Relaxed surfaces of NiHfTi12O28 (C2/m)

Miller indices refer to the conventional cell with roughly a = 19.0 Å, b = 6.5 Å, c = 7.1 Å, beta = 94.7°. A slab's termination, or an adsorbate's site, needn't be the most stable one. Unless it was free, the lattice is the bulk crystal's, which may come from another functional.

A (101) slab (3 Hf, 3 Ni, 84 O and 36 Ti atoms), relaxed in r2SCAN+U:
126
Lattice="6.5136 0 0 0 20.8426 0 0 0 24.2099" pbc="T T F"
O 6.51 2.849 7.561
O 6.51 6.115 7.623
O 6.51 14.879 7.645
O 0.002 20.781 7.607
O 6.512 9.001 7.673
O 0 11.962 7.678
O 0.002 17.798 7.667
O 2.085 4.474 8.63
O 4.432 4.472 8.637
Ti 0.001 1.444 8.657
O 2.054 1.47 8.689
O 4.458 1.472 8.7
O 2.056 7.478 8.712
O 4.456 7.479 8.712
Ti 6.513 7.512 8.73
O 2.047 10.445 8.714
O 4.464 10.445 8.718
O 2.06 13.436 8.736
O 4.449 13.432 8.734
O 2.046 19.329 8.683
O 4.462 19.331 8.674
Ti 6.51 19.329 8.701
Hf 0.004 4.464 8.751
Ti 0 10.474 8.757
Ti 6.511 13.444 8.786
Ti 0 16.303 8.751
O 2.06 16.328 8.777
O 4.448 16.328 8.781
Ti 3.261 2.954 8.949
Ni 3.252 14.874 8.939
Ti 3.262 5.994 8.966
Ti 3.251 8.962 9.008
Ti 3.259 11.937 8.992
Ti 3.264 17.843 8.995
Ti 3.246 20.812 8.983
O 0.001 20.797 10.147
O 0.013 2.91 10.166
O 6.513 6.007 10.206
O 0 8.987 10.212
O 6.512 11.91 10.201
O 6.513 14.873 10.166
O 6.504 17.879 10.18
O 3.259 14.809 10.739
O 3.253 0.007 10.819
O 3.251 3.028 10.794
O 3.256 5.965 10.806
O 3.256 11.845 10.83
O 3.259 17.972 10.822
O 3.256 8.901 10.856
Ti 3.227 13.351 12.025
Ti 0.004 17.877 12.048
Ti 6.5 0.018 12.059
O 1.336 1.513 12.072
Ti 3.216 1.511 12.053
O 5.177 1.523 12.073
Ti 6.457 3.028 12.109
Ti 3.212 4.492 12.094
O 5.21 4.545 12.075
O 1.293 4.552 12.075
Ni 6.511 5.955 12.105
O 1.297 7.363 12.136
Ti 3.267 7.415 12.114
O 5.212 7.36 12.135
Ti 0.007 8.878 12.099
O 1.336 10.389 12.137
O 5.176 10.389 12.138
Ti 6.48 11.887 12.146
O 1.326 13.37 12.099
O 5.185 13.37 12.103
O 1.246 16.376 12.103
Hf 3.255 16.375 12.105
O 5.263 16.375 12.108
O 1.325 19.379 12.107
O 5.183 19.383 12.111
Ti 3.241 10.396 12.154
Ti 6.501 14.871 12.163
Ti 3.255 19.399 12.182
O 3.253 0.061 13.379
O 3.251 3.006 13.352
O 3.253 5.942 13.403
O 3.256 8.879 13.415
O 3.254 11.899 13.391
O 3.255 14.775 13.388
O 3.253 17.941 13.471
O 0.006 -0.001 14.01
O 0.014 2.924 13.998
O 6.512 5.902 14.002
O 0.001 9 14.044
O 0.004 14.874 14.029
O 6.51 17.879 14.043
O 0.001 11.956 14.063
Ti 3.262 2.943 15.2
Ti 3.26 5.91 15.243
Ti 3.261 11.935 15.225
Ti 3.257 14.905 15.214
Ti 3.251 20.81 15.217
Ti 3.253 8.95 15.26
Ni 3.261 17.875 15.271
O 2.066 16.42 15.43
O 4.452 16.424 15.435
Ti 0 19.304 15.423
Ti 0.002 1.429 15.451
O 2.052 1.461 15.504
O 4.468 1.463 15.484
Ti 0.005 4.391 15.479
O 2.06 4.43 15.503
O 4.459 4.427 15.493
Hf 6.513 7.44 15.458
O 2.056 10.436 15.519
O 4.459 10.436 15.515
Ti 0.002 13.418 15.505
O 2.051 13.42 15.533
O 4.467 13.418 15.528
Ti 0.004 16.447 15.459
O 2.064 19.316 15.469
O 4.453 19.315 15.476
O 2.083 7.435 15.576
O 4.43 7.434 15.577
Ti 0.002 10.462 15.551
O 6.511 2.906 16.536
O 6.509 14.952 16.541
O 6.511 20.787 16.533
O 0 5.792 16.585
O 0.001 9.058 16.646
O 0.001 11.97 16.603
O 0.007 17.871 16.565

A (101) slab (3 Hf, 3 Ni, 84 O and 36 Ti atoms), relaxed in r2SCAN+U:
126
Lattice="6.5136 0 0 0 20.8426 0 0 0 24.2099" pbc="T T F"
O 6.501 2.828 6.261
O 0.001 14.893 6.298
O 6.505 17.85 6.345
O 6.499 20.792 6.337
O 0 6.114 6.405
O 0.007 9.023 6.355
O 0.011 11.927 6.367
Ti 6.493 1.422 7.42
O 2.035 1.478 7.441
Hf 6.499 4.389 7.413
Ti 0.01 7.599 7.409
Ti 0.005 13.45 7.378
O 2.05 13.395 7.424
O 4.473 13.397 7.422
O 2.044 16.37 7.445
O 4.462 16.372 7.446
Ti 6.51 16.378 7.376
O 2.03 19.344 7.423
O 4.461 19.346 7.423
Ti 6.502 19.356 7.438
O 4.447 1.482 7.451
O 2.059 4.498 7.455
O 4.428 4.492 7.453
O 2.046 7.483 7.526
O 4.48 7.472 7.524
O 2.052 10.441 7.486
O 4.48 10.446 7.473
Ti 0.015 10.503 7.498
Ni 3.257 14.884 7.555
Ti 3.232 2.934 7.746
Ti 3.265 11.984 7.747
Ti 3.251 17.816 7.718
Ti 3.241 20.792 7.747
Ti 3.253 6.006 7.775
Ti 3.278 8.999 7.806
O 0 14.867 8.827
O 6.495 2.909 8.89
O 0.006 8.983 8.932
O 0.006 11.92 8.924
O 6.508 17.834 8.89
O 6.499 20.798 8.876
O 6.51 5.995 9.084
O 3.25 17.939 9.545
O 3.209 2.975 9.564
O 3.254 5.969 9.602
O 3.302 8.957 9.633
O 3.271 11.888 9.601
O 3.258 14.782 9.566
O 3.238 20.836 9.567
Ti 6.507 14.865 10.653
O 1.29 1.479 10.836
Ti 3.342 1.456 10.826
O 5.166 1.469 10.835
Ti 6.431 8.884 10.841
Ti 6.468 11.9 10.832
Ti 3.226 13.425 10.766
O 5.276 16.347 10.85
Ti 0.005 17.877 10.762
O 5.203 19.348 10.845
O 1.293 19.351 10.843
Ti 0.064 20.84 10.815
Ti 0.084 3.011 10.86
O 5.122 4.389 10.852
O 1.277 4.486 10.853
Ti 3.327 4.456 10.882
Ti 3.185 7.443 10.904
O 5.234 7.423 10.923
O 1.386 7.524 10.917
O 1.347 10.442 10.896
Ti 3.185 10.446 10.928
O 5.219 10.43 10.895
O 1.302 13.394 10.866
O 5.22 13.391 10.87
O 1.233 16.348 10.851
Hf 3.255 16.375 10.872
Ni 6.509 5.941 10.95
Ti 3.302 19.322 10.965
O 3.24 0.014 12.144
O 3.21 2.947 12.13
O 3.255 5.945 12.172
O 3.298 8.941 12.204
O 3.271 11.914 12.196
O 3.258 14.793 12.202
O 3.251 17.949 12.173
O 6.498 2.912 12.786
O 0 5.89 12.793
O 0.011 9.014 12.843
O 0.002 14.884 12.771
O 6.506 17.868 12.829
O 6.499 20.813 12.793
O 0.01 11.953 12.867
Ti 3.234 2.921 13.964
Ti 3.256 5.896 14.004
Ti 3.272 8.946 14.03
Ti 3.269 11.929 14.009
Ti 3.258 14.928 14.02
Ti 3.242 20.792 13.993
Ti 6.494 1.484 14.218
Hf 0.004 7.412 14.243
Ti 6.509 16.603 14.212
Ni 3.249 17.875 14.166
Ti 6.502 19.42 14.215
O 2.029 1.468 14.271
O 4.456 1.473 14.264
O 2.045 4.435 14.267
O 4.454 4.428 14.252
Ti 6.504 4.39 14.266
O 2.084 7.436 14.33
O 4.436 7.43 14.345
Ti 0.013 10.371 14.311
O 2.064 10.44 14.311
O 4.47 10.442 14.32
Ti 0.009 13.221 14.254
O 2.029 13.426 14.34
O 4.5 13.431 14.336
O 2.015 16.35 14.272
O 4.49 16.355 14.276
O 2.044 19.36 14.308
O 4.447 19.362 14.309
O 6.504 2.916 15.336
O 6.498 20.836 15.328
O 6.508 5.785 15.383
O 0.008 9.022 15.448
O 0.009 11.909 15.417
O 0.002 14.922 15.39
O 6.506 17.918 15.364

A (101) slab with H added as an adsorbate (1 H, 3 Hf, 3 Ni, 84 O and 36 Ti atoms, net moment 1 μB), relaxed in r2SCAN+U with the first 42 atoms held:
127
Lattice="6.5136 0 0 0 20.8426 0 0 0 24.2099" pbc="T T F"
O 6.501 2.828 6.261
O 0.001 14.893 6.298
O 6.505 17.85 6.345
O 6.499 20.792 6.337
O 0 6.114 6.405
O 0.007 9.023 6.355
O 0.011 11.927 6.367
Ti 6.493 1.422 7.42
O 2.035 1.478 7.441
Hf 6.499 4.389 7.413
Ti 0.01 7.599 7.409
Ti 0.005 13.45 7.378
O 2.05 13.395 7.424
O 4.473 13.397 7.422
O 2.044 16.37 7.445
O 4.462 16.372 7.446
Ti 6.51 16.378 7.376
O 2.03 19.344 7.423
O 4.461 19.346 7.423
Ti 6.502 19.356 7.438
O 4.447 1.482 7.451
O 2.059 4.498 7.455
O 4.428 4.492 7.453
O 2.046 7.483 7.526
O 4.48 7.472 7.524
O 2.052 10.441 7.486
O 4.48 10.446 7.473
Ti 0.015 10.503 7.498
Ni 3.257 14.884 7.555
Ti 3.232 2.934 7.746
Ti 3.265 11.984 7.747
Ti 3.251 17.816 7.718
Ti 3.241 20.792 7.747
Ti 3.253 6.006 7.775
Ti 3.278 8.999 7.806
O 0 14.867 8.827
O 6.495 2.909 8.89
O 0.006 8.983 8.932
O 0.006 11.92 8.924
O 6.508 17.834 8.89
O 6.499 20.798 8.876
O 6.51 5.995 9.084
O 3.249 17.939 9.541
O 3.208 2.975 9.564
O 3.254 5.969 9.602
O 3.303 8.954 9.632
O 3.272 11.886 9.597
O 3.258 14.782 9.561
O 3.237 20.84 9.566
Ti -0.001 14.868 10.65
Ti 0.04 0.001 10.816
O 1.289 1.477 10.838
Ti 3.326 1.457 10.83
O 5.163 1.468 10.839
Ti 6.43 8.886 10.843
Ti 6.468 11.901 10.832
Ti 3.229 13.423 10.761
Ti 6.51 17.882 10.764
O 5.202 19.349 10.843
O 1.29 19.353 10.842
Ti 0.08 3.012 10.865
O 5.121 4.388 10.853
O 1.276 4.486 10.853
Ti 3.325 4.456 10.883
Ti 3.183 7.442 10.907
O 5.235 7.425 10.927
O 1.384 7.525 10.919
O 1.344 10.442 10.895
Ti 3.183 10.442 10.926
O 5.222 10.431 10.895
O 1.301 13.397 10.869
O 5.224 13.394 10.872
O 1.232 16.347 10.857
O 5.277 16.345 10.856
Hf 3.255 16.374 10.866
Ni 6.509 5.942 10.951
Ti 3.28 19.326 10.959
O 3.239 0.013 12.142
O 3.207 2.947 12.131
O 3.254 5.944 12.173
O 3.297 8.941 12.202
O 3.274 11.91 12.178
O 3.26 14.79 12.187
O 3.251 17.954 12.158
O 6.5 2.911 12.788
O 0 5.889 12.795
O 0.004 14.888 12.823
O 6.506 17.868 12.841
O 6.499 20.806 12.803
O 0.012 9.02 12.851
O 0.009 11.955 12.88
Ti 3.229 2.917 13.966
Ti 3.262 5.896 14.006
Ti 3.265 8.951 14.031
Ti 3.274 11.934 13.991
Ti 3.256 14.928 14.002
Ti 3.248 20.781 13.993
Ni 3.25 17.874 14.144
Ti 6.493 1.478 14.223
Hf 0.004 7.411 14.245
O 2.033 16.373 14.237
O 4.474 16.376 14.248
Ti 6.509 16.602 14.214
Ti 6.507 19.422 14.225
O 2.029 1.464 14.273
O 4.456 1.47 14.264
O 2.046 4.433 14.271
O 4.455 4.425 14.253
Ti 6.505 4.387 14.27
O 2.083 7.434 14.333
O 4.436 7.428 14.347
Ti 0.012 10.371 14.32
O 2.06 10.433 14.315
O 4.473 10.435 14.323
Ti 0.011 13.225 14.258
O 2.04 13.408 14.31
O 4.49 13.41 14.306
O 2.04 19.357 14.299
O 4.453 19.357 14.301
O 6.504 2.914 15.34
O 6.497 20.835 15.337
O 6.506 5.786 15.386
O 0.009 11.928 15.436
O 0.005 14.928 15.386
O 6.509 17.896 15.386
O 0.008 9.022 15.456
H 6.485 14.951 16.344

A (101) slab with H added as an adsorbate (1 H, 3 Hf, 3 Ni, 84 O and 36 Ti atoms, net moment 1 μB), relaxed in r2SCAN+U with the first 42 atoms held:
127
Lattice="6.5136 0 0 0 20.8426 0 0 0 24.2099" pbc="T T F"
O 6.501 2.828 6.261
O 0.001 14.893 6.298
O 6.505 17.85 6.345
O 6.499 20.792 6.337
O 0 6.114 6.405
O 0.007 9.023 6.355
O 0.011 11.927 6.367
Ti 6.493 1.422 7.42
O 2.035 1.478 7.441
Hf 6.499 4.389 7.413
Ti 0.01 7.599 7.409
Ti 0.005 13.45 7.378
O 2.05 13.395 7.424
O 4.473 13.397 7.422
O 2.044 16.37 7.445
O 4.462 16.372 7.446
Ti 6.51 16.378 7.376
O 2.03 19.344 7.423
O 4.461 19.346 7.423
Ti 6.502 19.356 7.438
O 4.447 1.482 7.451
O 2.059 4.498 7.455
O 4.428 4.492 7.453
O 2.046 7.483 7.526
O 4.48 7.472 7.524
O 2.052 10.441 7.486
O 4.48 10.446 7.473
Ti 0.015 10.503 7.498
Ni 3.257 14.884 7.555
Ti 3.232 2.934 7.746
Ti 3.265 11.984 7.747
Ti 3.251 17.816 7.718
Ti 3.241 20.792 7.747
Ti 3.253 6.006 7.775
Ti 3.278 8.999 7.806
O 0 14.867 8.827
O 6.495 2.909 8.89
O 0.006 8.983 8.932
O 0.006 11.92 8.924
O 6.508 17.834 8.89
O 6.499 20.798 8.876
O 6.51 5.995 9.084
O 3.251 17.947 9.537
O 3.237 0.001 9.563
O 3.206 2.978 9.564
O 3.254 5.967 9.601
O 3.305 8.949 9.629
O 3.27 11.881 9.591
O 3.258 14.787 9.555
Ti 0.035 0.012 10.823
O 1.292 1.486 10.834
Ti 3.319 1.462 10.827
O 5.162 1.477 10.835
O 1.274 4.495 10.848
Ti 6.432 8.892 10.838
Ti 6.465 11.904 10.801
O 1.303 13.377 10.843
Ti 3.225 13.425 10.755
O 5.217 13.376 10.846
Ti 6.511 14.862 10.755
O 1.234 16.364 10.832
O 5.274 16.361 10.834
Ti 6.511 17.875 10.848
O 1.294 19.362 10.834
O 5.201 19.36 10.837
Ti 0.07 3.023 10.876
O 5.117 4.391 10.85
Ti 3.321 4.461 10.882
Ni 6.51 5.946 10.945
Ti 3.183 7.445 10.899
O 5.24 7.416 10.921
O 1.387 7.52 10.915
O 1.346 10.427 10.882
Ti 3.183 10.448 10.919
O 5.218 10.418 10.882
Hf 3.255 16.371 10.859
Ti 3.277 19.325 10.954
O 3.237 0.017 12.135
O 3.205 2.951 12.131
O 3.248 17.958 12.15
O 3.254 5.946 12.176
O 3.3 8.939 12.193
O 3.271 11.912 12.169
O 3.256 14.791 12.173
O 6.501 2.927 12.786
O 0 5.89 12.794
O 0.011 11.924 12.828
O 0.003 14.865 12.792
O 6.509 17.867 12.791
O 6.501 20.822 12.77
O 0.011 9.01 12.851
Ti 3.233 2.918 13.965
Ti 3.257 5.903 14.007
Ti 3.268 8.969 14.015
Ti 3.269 11.959 13.988
Ti 3.257 14.936 13.995
Ti 3.243 20.776 13.985
Ni 3.251 17.872 14.145
Ti 6.495 1.447 14.233
Hf 0.003 7.412 14.176
Ti 0.013 10.618 14.152
O 2.046 16.384 14.235
O 4.464 16.386 14.233
Ti 6.512 16.435 14.221
Ti 6.503 19.328 14.239
O 2.029 1.464 14.267
O 4.457 1.47 14.255
O 2.047 4.439 14.276
O 4.454 4.431 14.259
Ti 6.504 4.382 14.282
O 2.079 7.446 14.334
O 2.051 10.442 14.293
O 4.479 10.443 14.304
O 2.046 13.411 14.305
O 4.48 13.414 14.304
Ti 0.007 13.496 14.269
O 2.037 19.355 14.277
O 4.458 19.357 14.273
O 4.438 7.443 14.35
O 6.504 2.909 15.34
O 0.008 11.95 15.349
O 0.003 14.944 15.336
O 6.506 17.866 15.329
O 6.499 20.812 15.311
O 6.508 5.814 15.371
O 0.01 9.04 15.5
H 6.501 9.198 16.444

A (101) slab with H added as an adsorbate (1 H, 3 Hf, 3 Ni, 84 O and 36 Ti atoms, net moment 1 μB), relaxed in r2SCAN+U with the first 42 atoms held:
127
Lattice="6.5136 0 0 0 20.8426 0 0 0 24.2099" pbc="T T F"
O 6.501 2.828 6.261
O 0.001 14.893 6.298
O 6.505 17.85 6.345
O 6.499 20.792 6.337
O 0 6.114 6.405
O 0.007 9.023 6.355
O 0.011 11.927 6.367
Ti 6.493 1.422 7.42
O 2.035 1.478 7.441
Hf 6.499 4.389 7.413
Ti 0.01 7.599 7.409
Ti 0.005 13.45 7.378
O 2.05 13.395 7.424
O 4.473 13.397 7.422
O 2.044 16.37 7.445
O 4.462 16.372 7.446
Ti 6.51 16.378 7.376
O 2.03 19.344 7.423
O 4.461 19.346 7.423
Ti 6.502 19.356 7.438
O 4.447 1.482 7.451
O 2.059 4.498 7.455
O 4.428 4.492 7.453
O 2.046 7.483 7.526
O 4.48 7.472 7.524
O 2.052 10.441 7.486
O 4.48 10.446 7.473
Ti 0.015 10.503 7.498
Ni 3.257 14.884 7.555
Ti 3.232 2.934 7.746
Ti 3.265 11.984 7.747
Ti 3.251 17.816 7.718
Ti 3.241 20.792 7.747
Ti 3.253 6.006 7.775
Ti 3.278 8.999 7.806
O 0 14.867 8.827
O 6.495 2.909 8.89
O 0.006 8.983 8.932
O 0.006 11.92 8.924
O 6.508 17.834 8.89
O 6.499 20.798 8.876
O 6.51 5.995 9.084
O 3.251 17.947 9.537
O 3.237 0.002 9.564
O 3.205 2.978 9.564
O 3.255 5.966 9.601
O 3.304 8.948 9.628
O 3.271 11.879 9.59
O 3.257 14.786 9.555
Ti 0.034 0.012 10.828
O 1.292 1.487 10.833
Ti 3.32 1.461 10.827
O 5.162 1.477 10.836
O 5.117 4.388 10.849
O 1.273 4.496 10.849
Ti 6.429 8.893 10.845
Ti 6.471 11.904 10.8
O 1.303 13.374 10.843
Ti 3.231 13.424 10.754
O 5.216 13.375 10.845
Ti 6.513 14.863 10.793
O 1.235 16.363 10.83
O 5.274 16.36 10.834
Ti 6.511 17.876 10.815
O 1.295 19.363 10.833
O 5.201 19.361 10.837
Ti 0.073 3.023 10.878
Ti 3.323 4.459 10.884
Ni 6.513 5.949 10.945
Ti 3.181 7.444 10.9
O 5.241 7.416 10.921
O 1.387 7.516 10.917
O 1.347 10.426 10.885
Ti 3.184 10.447 10.92
O 5.219 10.417 10.881
Hf 3.255 16.371 10.858
Ti 3.276 19.326 10.955
O 3.238 0.018 12.136
O 3.205 2.951 12.132
O 3.251 17.957 12.148
O 3.26 5.946 12.177
O 3.305 8.938 12.191
O 3.271 11.911 12.167
O 3.255 14.79 12.172
O 6.505 2.928 12.785
O 6.509 5.892 12.793
O 0.009 11.923 12.828
O 0.005 14.863 12.786
O 6.512 17.867 12.785
O 6.504 20.826 12.77
O 0.006 9.01 12.851
Ti 3.236 2.917 13.966
Ti 3.267 5.902 14.008
Ti 3.284 8.967 14.014
Ti 3.273 11.96 13.987
Ti 3.253 14.935 13.994
Ti 3.242 20.776 13.986
Ni 3.254 17.872 14.143
Ti 6.496 1.446 14.233
Hf 0.008 7.41 14.179
Ti 0.016 10.615 14.153
O 2.047 16.387 14.233
O 4.466 16.386 14.23
Ti 6.51 16.439 14.216
Ti 6.503 19.328 14.233
O 2.033 1.465 14.269
O 4.46 1.47 14.256
O 2.052 4.441 14.275
O 4.46 4.429 14.26
Ti 6.51 4.379 14.282
O 2.085 7.445 14.325
O 2.059 10.44 14.293
O 4.488 10.445 14.298
O 2.047 13.41 14.303
O 4.479 13.417 14.303
Ti 0.007 13.494 14.271
O 2.04 19.353 14.276
O 4.461 19.356 14.269
O 4.445 7.445 14.36
O 6.51 2.908 15.34
O 0.004 11.953 15.349
O 0.008 14.947 15.33
O 6.506 17.866 15.326
O 6.501 20.81 15.309
O 0 5.811 15.371
O 0.019 9.042 15.502
H 0.094 9.192 16.444

A (101) slab with H added as an adsorbate (1 H, 3 Hf, 3 Ni, 84 O and 36 Ti atoms, net moment 1 μB), relaxed in r2SCAN+U with the first 42 atoms held:
127
Lattice="6.5136 0 0 0 20.8426 0 0 0 24.2099" pbc="T T F"
O 6.501 2.828 6.261
O 0.001 14.893 6.298
O 6.505 17.85 6.345
O 6.499 20.792 6.337
O 0 6.114 6.405
O 0.007 9.023 6.355
O 0.011 11.927 6.367
Ti 6.493 1.422 7.42
O 2.035 1.478 7.441
Hf 6.499 4.389 7.413
Ti 0.01 7.599 7.409
Ti 0.005 13.45 7.378
O 2.05 13.395 7.424
O 4.473 13.397 7.422
O 2.044 16.37 7.445
O 4.462 16.372 7.446
Ti 6.51 16.378 7.376
O 2.03 19.344 7.423
O 4.461 19.346 7.423
Ti 6.502 19.356 7.438
O 4.447 1.482 7.451
O 2.059 4.498 7.455
O 4.428 4.492 7.453
O 2.046 7.483 7.526
O 4.48 7.472 7.524
O 2.052 10.441 7.486
O 4.48 10.446 7.473
Ti 0.015 10.503 7.498
Ni 3.257 14.884 7.555
Ti 3.232 2.934 7.746
Ti 3.265 11.984 7.747
Ti 3.251 17.816 7.718
Ti 3.241 20.792 7.747
Ti 3.253 6.006 7.775
Ti 3.278 8.999 7.806
O 0 14.867 8.827
O 6.495 2.909 8.89
O 0.006 8.983 8.932
O 0.006 11.92 8.924
O 6.508 17.834 8.89
O 6.499 20.798 8.876
O 6.51 5.995 9.084
O 3.254 17.946 9.543
O 3.209 2.978 9.566
O 3.256 5.972 9.603
O 3.306 8.954 9.632
O 3.274 11.878 9.596
O 3.259 14.781 9.56
O 3.24 20.84 9.568
Ti 6.511 14.879 10.688
O 1.291 1.483 10.838
Ti 3.336 1.455 10.825
O 5.166 1.476 10.839
Ti 6.431 8.893 10.823
Ti 6.464 11.913 10.796
Ti 3.223 13.425 10.759
O 5.278 16.35 10.84
O 1.236 16.355 10.832
Ti 0.004 17.88 10.752
O 1.296 19.356 10.843
O 5.204 19.353 10.847
Ti 0.054 20.84 10.826
Ti 0.084 3.012 10.866
O 5.122 4.396 10.856
O 1.273 4.497 10.857
Ti 3.329 4.455 10.884
Ti 3.181 7.441 10.907
O 5.239 7.432 10.933
O 1.385 7.531 10.92
O 1.345 10.436 10.894
Ti 3.181 10.445 10.924
O 5.225 10.423 10.898
O 1.304 13.375 10.85
O 5.221 13.379 10.859
Hf 3.257 16.374 10.861
Ni 6.508 5.95 10.957
Ti 3.294 19.32 10.97
O 3.242 0.016 12.144
O 3.209 2.95 12.133
O 3.257 5.949 12.179
O 3.293 8.943 12.205
O 3.276 11.912 12.186
O 3.254 14.793 12.186
O 3.253 17.946 12.171
O 6.503 2.923 12.788
O 0.001 5.909 12.806
O 0.023 14.861 12.824
O 6.51 17.861 12.815
O 6.502 20.816 12.795
O 0.027 9.023 12.867
O 0.008 11.954 12.878
Ti 3.233 2.915 13.965
Ti 3.268 5.897 14.01
Ti 3.256 8.957 14.029
Ti 3.298 11.949 13.998
Ti 0.02 13.442 13.98
Ti 3.251 14.939 14.002
Ti 3.245 20.782 13.993
Ti 6.496 1.454 14.221
Ti 6.512 16.552 14.155
Ni 3.254 17.872 14.173
Ti 6.502 19.38 14.231
O 2.031 1.468 14.273
O 4.458 1.471 14.265
O 2.05 4.44 14.274
O 4.458 4.431 14.257
Ti 6.51 4.373 14.272
Hf 0.003 7.4 14.268
O 2.084 7.445 14.345
Ti 0.021 10.353 14.261
O 2.068 10.448 14.323
O 4.484 10.447 14.311
O 2.039 13.424 14.329
O 4.509 13.428 14.315
O 2.03 16.363 14.279
O 4.482 16.362 14.277
O 2.048 19.354 14.306
O 4.456 19.359 14.3
O 4.438 7.443 14.359
O 6.507 2.909 15.337
O 6.509 17.88 15.334
O 6.502 20.823 15.328
O 6.51 5.783 15.396
O 0.007 11.971 15.424
O 0.015 14.903 15.419
O 0.016 9.059 15.456
H 0.222 12.033 16.355

A (101) slab with H added as an adsorbate (1 H, 3 Hf, 3 Ni, 84 O and 36 Ti atoms, net moment 1 μB), relaxed in r2SCAN+U with the first 42 atoms held:
127
Lattice="6.5136 0 0 0 20.8426 0 0 0 24.2099" pbc="T T F"
O 6.501 2.828 6.261
O 0.001 14.893 6.298
O 6.505 17.85 6.345
O 6.499 20.792 6.337
O 0 6.114 6.405
O 0.007 9.023 6.355
O 0.011 11.927 6.367
Ti 6.493 1.422 7.42
O 2.035 1.478 7.441
Hf 6.499 4.389 7.413
Ti 0.01 7.599 7.409
Ti 0.005 13.45 7.378
O 2.05 13.395 7.424
O 4.473 13.397 7.422
O 2.044 16.37 7.445
O 4.462 16.372 7.446
Ti 6.51 16.378 7.376
O 2.03 19.344 7.423
O 4.461 19.346 7.423
Ti 6.502 19.356 7.438
O 4.447 1.482 7.451
O 2.059 4.498 7.455
O 4.428 4.492 7.453
O 2.046 7.483 7.526
O 4.48 7.472 7.524
O 2.052 10.441 7.486
O 4.48 10.446 7.473
Ti 0.015 10.503 7.498
Ni 3.257 14.884 7.555
Ti 3.232 2.934 7.746
Ti 3.265 11.984 7.747
Ti 3.251 17.816 7.718
Ti 3.241 20.792 7.747
Ti 3.253 6.006 7.775
Ti 3.278 8.999 7.806
O 0 14.867 8.827
O 6.495 2.909 8.89
O 0.006 8.983 8.932
O 0.006 11.92 8.924
O 6.508 17.834 8.89
O 6.499 20.798 8.876
O 6.51 5.995 9.084
O 3.251 17.95 9.537
O 3.237 0 9.564
O 3.207 2.977 9.564
O 3.253 5.968 9.602
O 3.304 8.948 9.629
O 3.271 11.876 9.589
O 3.258 14.784 9.552
Ti 6.512 14.863 10.702
Ti 0.038 0.006 10.82
O 1.291 1.484 10.833
Ti 3.323 1.461 10.829
O 5.163 1.474 10.834
Ti 6.433 8.884 10.809
O 1.305 13.376 10.842
Ti 3.233 13.423 10.751
O 5.219 13.375 10.845
O 1.235 16.358 10.827
O 5.274 16.355 10.826
Ti 6.511 17.865 10.831
O 1.293 19.361 10.835
O 5.201 19.359 10.837
Ti 0.071 3.022 10.877
O 5.119 4.392 10.855
O 1.276 4.492 10.858
Ti 3.32 4.461 10.883
Ti 3.184 7.444 10.907
O 5.236 7.422 10.921
O 1.385 7.524 10.917
O 1.346 10.424 10.891
Ti 3.188 10.444 10.92
O 5.22 10.415 10.888
Ti 6.476 11.901 10.916
Hf 3.254 16.372 10.856
Ni 6.509 5.948 10.957
Ti 3.281 19.325 10.956
O 3.239 0.016 12.137
O 3.206 2.948 12.131
O 3.255 5.946 12.176
O 3.301 8.937 12.197
O 3.274 11.91 12.161
O 3.259 14.791 12.17
O 3.246 17.955 12.151
O 6.5 2.92 12.783
O 6.511 5.903 12.806
O 0.007 9.012 12.847
O 0.001 14.866 12.788
O 6.506 17.859 12.799
O 6.501 20.814 12.769
O 0.007 11.937 12.851
Ti 3.232 2.916 13.965
Ti 3.255 5.9 14.009
Ti 3.271 8.963 14.024
Ti 3.263 11.957 13.978
Ti 3.259 14.936 13.991
Ti 3.241 20.774 13.987
Ti 0.004 13.557 14.118
Ni 3.25 17.869 14.146
Ti 6.493 1.447 14.234
Ti 0.01 10.37 14.217
Ti -0.001 16.447 14.238
O 2.046 16.382 14.242
O 4.463 16.384 14.243
Ti 6.501 19.324 14.232
O 2.028 1.46 14.268
O 4.457 1.464 14.255
O 2.045 4.432 14.272
O 4.453 4.424 14.257
Ti 6.502 4.379 14.275
Hf 0.002 7.41 14.267
O 2.081 7.437 14.338
O 2.056 10.434 14.289
O 4.471 10.439 14.306
O 2.041 13.408 14.286
O 4.479 13.41 14.292
O 2.034 19.351 14.279
O 4.457 19.353 14.277
O 4.435 7.431 14.358
O 6.503 2.902 15.336
O 0.003 14.918 15.311
O 6.506 17.866 15.344
O 6.495 20.805 15.308
O 6.507 5.782 15.397
O 0.006 9.076 15.425
O 0.012 11.968 15.412
H 6.478 11.974 16.369
